Relaxed point defects in Cu2ZnGeTe3S (Cm)

Each is one defect in a periodic cell, named by the atoms that it adds and removes. Nearby atoms may have rearranged, and its site needn't be the most stable one. Unless it was free, the lattice is the bulk crystal's, which may come from another functional.

One interstitial Mn atom (Cu12Ge6MnS6Te18Zn6, charge +3, atomic moments summing to 3.8 μB), loosely relaxed in r2SCAN+rVV10:
49
Lattice="4.0355 -8.263 -5.7818 4.1492 -8.263 5.7747 -8.1847 -8.263 0.0071" pbc="T T T"
S 4.032 -8.268 -4.465
S -0.088 -12.415 -4.446
Zn -2.196 -16.512 -3.114
Zn 1.858 -12.373 -3.126
Ge -1.935 -12.407 -3.047
Ge 2.158 -8.261 -3.048
Te -2.036 -18.562 -1.481
Te 2.079 -18.608 -1.525
Te -2.022 -14.481 -1.471
Te 2.088 -14.441 -1.535
Te 6.092 -14.422 -1.498
Te -6.092 -10.31 -1.522
Te -2.056 -10.329 -1.5
Te 2.076 -10.338 -1.483
Te -2.055 -6.183 -1.492
Te 2.086 -6.195 -1.472
Cu 0.032 -18.395 -0.053
Cu 0.064 -14.657 -0.035
Cu -4.065 -14.252 0.031
Cu -4.075 -10.541 0.022
Cu 4.105 -10.526 0.026
Cu -0.005 -10.152 -0.035
Cu 0.006 -6.426 -0.045
Cu -4.087 -5.982 0.032
Cu -0.004 -22.899 0.057
Cu 4.043 -18.819 0.066
Cu 4.051 -14.264 0.054
Cu -0.022 -1.901 0.057
Te 0.069 -20.643 1.189
Te -3.96 -16.531 1.229
S 0.161 -16.534 1.197
Te 4.196 -16.54 1.179
Te 0.084 -12.41 1.151
Te -4.044 -8.272 1.171
S -0.08 -8.285 1.228
Te 0.071 -4.176 1.161
S -4.097 -12.392 1.297
S 4.107 -12.394 1.293
Ge -1.627 -16.513 2.61
Zn -2.164 -12.369 2.623
Zn 2.011 -16.522 2.674
Ge 2.241 -12.427 2.655
Zn 6.014 -12.434 2.659
Ge -5.95 -12.337 2.679
Ge -1.912 -8.263 2.696
Zn 1.665 -8.262 2.679
Mn 4.064 -8.27 4.078
Te -1.945 -14.453 4.259
Te 2.052 -10.36 4.291

One interstitial Mn atom (Cu12Ge6MnS6Te18Zn6, charge +1, atomic moments summing to 3.9 μB), loosely relaxed in r2SCAN+rVV10:
49
Lattice="4.0355 -8.263 -5.7818 4.1492 -8.263 5.7747 -8.1847 -8.263 0.0071" pbc="T T T"
S -4.092 -16.519 -4.429
S -0.079 -12.411 -4.439
Zn -2.147 -16.526 -3.053
Zn 1.897 -12.355 -3.142
Ge -1.91 -12.416 -3.018
Ge 2.225 -8.267 -3.018
Te 2.131 -18.639 -1.567
Te 2.136 -14.435 -1.576
Te 6.106 -14.416 -1.458
Te -6.123 -10.288 -1.533
Te -2.067 -10.342 -1.459
Te 2.068 -10.343 -1.472
Te -2.073 -6.169 -1.457
Te 2.066 -6.199 -1.457
Te -2.02 -18.572 -1.419
Te -2.013 -14.477 -1.423
Cu 0.108 -18.406 -0.069
Cu 0.123 -14.655 -0.077
Cu -4.133 -10.541 0.026
Cu -0.008 -10.157 -0.007
Cu -0.014 -6.422 -0.019
Cu -4.145 -5.976 0.026
Cu 0.021 -22.888 0.093
Cu 4.051 -18.8 0.098
Cu -4.089 -14.26 0.057
Cu 4.057 -14.26 0.077
Cu 4.09 -10.524 0.052
Cu 0.017 -1.873 0.079
S 0.443 -16.528 1.108
Te 0.089 -20.622 1.223
Te 4.256 -16.529 1.222
Te 0.111 -12.428 1.156
Te -4.039 -8.266 1.178
S -0.074 -8.284 1.249
Te 0.106 -4.159 1.177
Te -4.048 -16.528 1.281
S -4.087 -12.387 1.313
S 4.111 -12.393 1.321
Ge -1.501 -16.535 2.445
Zn -2.128 -12.431 2.621
Zn 2.103 -16.525 2.73
Ge 2.252 -12.422 2.684
Zn 6.034 -12.42 2.693
Ge -5.917 -12.333 2.714
Ge -1.896 -8.278 2.695
Zn 1.698 -8.261 2.667
Mn 4.023 -8.254 4.085
Te -1.978 -14.498 4.24
Te 2.064 -10.354 4.336

One interstitial Mn atom (Cu12Ge6MnS6Te18Zn6, charge -1, atomic moments summing to 3.9 μB), loosely relaxed in r2SCAN+rVV10:
49
Lattice="4.0355 -8.263 -5.7818 4.1492 -8.263 5.7747 -8.1847 -8.263 0.0071" pbc="T T T"
S -4.067 -16.532 -4.44
S -0.12 -12.416 -4.447
Zn 1.883 -12.351 -3.21
Zn -2.195 -16.536 -3.003
Ge -1.945 -12.448 -2.988
Ge 2.244 -8.259 -3.038
Te -6.104 -10.228 -1.665
Te 2.118 -18.665 -1.594
Te 2.147 -14.414 -1.606
Te 2.026 -10.356 -1.512
Te 2.014 -6.174 -1.483
Te -2.041 -14.522 -1.356
Te 6.1 -14.531 -1.416
Te -2.086 -10.368 -1.423
Te -2.098 -6.18 -1.423
Te -2.048 -18.501 -1.307
Cu 0.147 -14.664 -0.077
Cu 0.13 -18.401 -0.028
Cu -4.185 -10.501 0.005
Cu -0.019 -10.151 0.015
Cu -0.037 -6.385 0.025
Cu -4.209 -5.971 0.012
Cu 0.069 -1.84 -0.006
Cu 0.093 -22.912 0.055
Cu 4.043 -18.802 0.09
Cu 4.059 -14.292 0.095
Cu -4.154 -14.245 0.057
Cu 4.02 -10.523 0.071
S 0.697 -16.524 1.084
Te 0.068 -20.655 1.22
Te 0.108 -12.429 1.165
Te 3.736 -8.253 1.231
Te -4.13 -8.249 1.19
Te 0.09 -4.101 1.181
Te 4.246 -16.552 1.268
S -4.098 -12.354 1.264
S 4.07 -12.407 1.306
S -0.202 -8.275 1.256
Ge -1.494 -16.541 2.025
Zn -2.171 -12.445 2.574
Ge 2.234 -12.416 2.719
Zn 5.997 -12.397 2.672
Ge -1.994 -8.281 2.706
Zn 1.583 -8.288 2.66
Zn 2.148 -16.534 2.833
Ge -5.909 -12.341 2.785
Mn -4.049 -16.497 3.961
Te -1.963 -14.534 4.109
Te 2.051 -10.33 4.348

One interstitial Mn atom (Cu12Ge6MnS6Te18Zn6, charge -3, atomic moments summing to 3.9 μB), loosely relaxed in r2SCAN+rVV10:
49
Lattice="4.0355 -8.263 -5.7818 4.1492 -8.263 5.7747 -8.1847 -8.263 0.0071" pbc="T T T"
S 4 -8.316 -4.586
S -0.002 -12.35 -4.458
Zn -2.329 -16.479 -3.198
Zn 1.878 -12.558 -3.051
Ge -1.847 -12.382 -3.041
Ge 2.186 -8.316 -3.042
Te -2.101 -18.508 -1.512
Te -2.091 -14.471 -1.5
Te -2.245 -10.286 -1.518
Te -2.037 -6.214 -1.484
Te 2.115 -6.145 -1.501
Te 1.92 -18.434 -1.428
Te 6.103 -14.417 -1.432
Te 2.043 -10.542 -1.412
Te -6.193 -10.299 -1.442
Te 1.943 -14.44 -1.303
Cu -0.192 -10.166 -0.195
Cu 0.064 -6.526 -0.071
Cu -0.01 -22.93 0.038
Cu 4.03 -18.801 -0.05
Cu -4.082 -5.934 0.033
Cu -0.125 -1.946 -0.039
Cu -0.108 -18.292 0.057
Cu -0.118 -14.586 0.14
Cu -4.1 -14.178 0.07
Cu 4.037 -14.183 0.114
Cu -4.217 -10.472 0.134
Cu 4.092 -10.486 0.092
S 0.572 -8.411 1.107
Te 0.218 -20.636 1.174
Te 4.112 -16.529 1.195
S 4.706 -12.326 1.227
Te -0.026 -4.24 1.17
Te -3.944 -16.462 1.275
S -0.026 -16.471 1.345
Te -0.457 -12.33 1.266
Te -4.157 -8.189 1.263
S -4.259 -12.351 1.386
Mn 1.671 -10.575 1.438
Ge 2.544 -12.934 2.016
Ge -1.715 -8.143 2.581
Zn 1.932 -16.489 2.666
Ge -6.113 -12.365 2.747
Zn -1.806 -20.6 2.777
Ge -1.814 -16.453 2.801
Zn -2.448 -12.22 2.851
Zn 2.117 -8.244 2.873
Te 2.04 -10.515 4.174
Te -2.016 -14.357 4.337

One interstitial Mn atom (Cu12Ge6MnS6Te18Zn6, charge -2, atomic moments summing to 3 μB), loosely relaxed in r2SCAN+rVV10:
49
Lattice="4.0355 -8.263 -5.7818 4.1492 -8.263 5.7747 -8.1847 -8.263 0.0071" pbc="T T T"
S -3.633 -16.522 -4.83
S -0.06 -12.389 -4.453
Zn -2.147 -16.534 -3.089
Ge -1.942 -12.392 -3.1
Zn 1.859 -12.348 -3.078
Ge 2.162 -8.261 -2.851
Te -6.076 -10.403 -1.66
Te -2.061 -18.573 -1.523
Te 2.072 -18.601 -1.516
Te 6.144 -14.597 -1.452
Te -2.086 -14.463 -1.533
Te 2.067 -14.462 -1.487
Te -2.06 -10.331 -1.5
Te -2.081 -6.195 -1.464
Te 1.948 -6.118 -1.368
Te 1.966 -10.376 -1.344
Cu 0.142 -22.894 -0.182
Cu 0.105 -1.892 -0.171
Cu -0.011 -18.392 -0.056
Cu -0.027 -14.71 -0.07
Cu -4.103 -14.211 -0.006
Cu 4.115 -10.61 -0.019
Cu -4.113 -10.458 -0.045
Cu -4.124 -5.953 0.023
Cu 4.047 -18.739 0.128
Cu 4.114 -14.455 0.05
Cu -0.096 -10.137 0.089
Cu -0.108 -6.351 0.113
Mn 6.441 -16.504 0.506
Te 0.095 -20.696 1.094
Te -4.073 -16.541 1.122
Te 0.079 -12.455 1.14
S -0.085 -16.547 1.246
S 4.241 -12.512 1.159
S -4.002 -12.314 1.19
Te -3.996 -8.24 1.193
Te -0.053 -4.036 1.191
S -0.03 -8.258 1.301
Te 3.907 -16.563 1.483
Zn 6.08 -12.523 2.549
Zn -2.112 -12.322 2.522
Ge -1.935 -16.53 2.643
Ge -5.909 -12.419 2.638
Zn 1.919 -8.279 2.609
Ge 2.35 -12.354 2.662
Ge -1.859 -8.254 2.71
Zn 1.599 -16.492 2.83
Te -1.896 -14.399 4.122
Te 2.045 -10.176 4.395

One interstitial Mn atom (Cu12Ge6MnS6Te18Zn6, atomic moments summing to 4.6 μB), loosely relaxed in r2SCAN+rVV10:
49
Lattice="4.0355 -8.263 -5.7818 4.1492 -8.263 5.7747 -8.1847 -8.263 0.0071" pbc="T T T"
S -4.061 -16.522 -4.433
S -0.118 -12.419 -4.426
Zn 1.888 -12.354 -3.18
Zn -2.173 -16.528 -3.006
Ge -1.935 -12.424 -2.981
Ge 2.255 -8.263 -3.027
Te 2.139 -18.664 -1.571
Te 2.161 -14.416 -1.594
Te -6.083 -10.254 -1.618
Te 2.045 -10.36 -1.502
Te 2.045 -6.183 -1.471
Te -2.02 -14.485 -1.351
Te 6.13 -14.441 -1.434
Te -2.069 -10.36 -1.407
Te -2.07 -6.141 -1.406
Te -2.016 -18.558 -1.345
Cu 0.163 -14.658 -0.066
Cu 0.101 -22.91 0.049
Cu 0.142 -18.403 -0.021
Cu -4.164 -10.533 0.043
Cu 0.002 -10.148 0.024
Cu -0.007 -6.409 0.026
Cu -4.182 -5.979 0.033
Cu 0.088 -1.849 0.032
Cu 4.064 -18.801 0.109
Cu 4.078 -14.267 0.082
Cu -4.133 -14.239 0.077
Cu 4.051 -10.535 0.054
S 0.707 -16.518 1.086
Te 0.09 -20.656 1.237
Te 0.124 -12.426 1.171
Te -4.097 -8.261 1.199
Te 3.788 -8.265 1.23
Te 0.125 -4.127 1.191
Te 4.279 -16.532 1.256
S -4.125 -12.371 1.337
S 4.08 -12.398 1.329
S -0.175 -8.279 1.272
Ge -1.462 -16.578 2.07
Zn -2.149 -12.452 2.62
Ge 2.243 -12.401 2.72
Zn 6.011 -12.405 2.696
Ge -1.968 -8.285 2.721
Zn 1.624 -8.26 2.659
Zn 2.169 -16.52 2.831
Ge -5.934 -12.336 2.773
Mn -3.99 -16.523 3.974
Te -1.932 -14.553 4.134
Te 2.079 -10.325 4.36

One interstitial Mn atom (Cu12Ge6MnS6Te18Zn6, charge +2, atomic moments summing to 3 μB), loosely relaxed in r2SCAN+rVV10:
49
Lattice="4.0355 -8.263 -5.7818 4.1492 -8.263 5.7747 -8.1847 -8.263 0.0071" pbc="T T T"
S 4.01 -8.289 -4.516
S -0.059 -12.414 -4.42
Zn -2.236 -16.461 -3.187
Zn 1.904 -12.384 -3.114
Ge 2.188 -8.286 -3.067
Ge -1.904 -12.396 -3.038
Te -1.94 -18.51 -1.582
Te 6.191 -14.44 -1.552
Te -6.121 -10.346 -1.551
Te 2.056 -18.577 -1.515
Te -2.032 -14.477 -1.487
Te 2.071 -14.441 -1.497
Te -2.063 -10.32 -1.489
Te 2.089 -10.343 -1.46
Te 2.043 -6.216 -1.498
Te -2.112 -6.177 -1.438
Cu 4.149 -14.304 -0.072
Cu 4.253 -10.522 -0.102
Cu -0.054 -1.852 -0.109
Cu 0.013 -22.962 -0.004
Cu 0.032 -18.358 -0.002
Cu 0.025 -14.653 -0.002
Cu -4.103 -14.213 -0.047
Cu -4.071 -10.595 0.038
Cu -0.003 -10.107 -0.023
Cu -0.021 -6.402 -0.018
Cu -4.142 -5.973 0.053
Cu 3.899 -18.761 0.223
Te 0.198 -20.666 1.115
S 4.489 -12.424 1.077
Te -4.044 -8.283 1.146
Te 0.033 -4.118 1.12
Te -4.021 -16.559 1.194
Te -0.053 -12.385 1.165
S 0.023 -16.509 1.272
Te 4.134 -16.476 1.264
S -4.159 -12.434 1.322
S -0.063 -8.253 1.264
Zn -1.921 -20.766 2.592
Mn 3.836 -10.819 2.555
Zn 1.803 -8.194 2.64
Ge -1.798 -16.475 2.687
Zn 1.893 -16.496 2.705
Ge -6.026 -12.355 2.681
Zn -2.25 -12.373 2.671
Ge -1.906 -8.242 2.696
Ge 1.949 -12.365 2.817
Te -1.985 -14.436 4.284
Te 1.886 -10.174 4.403
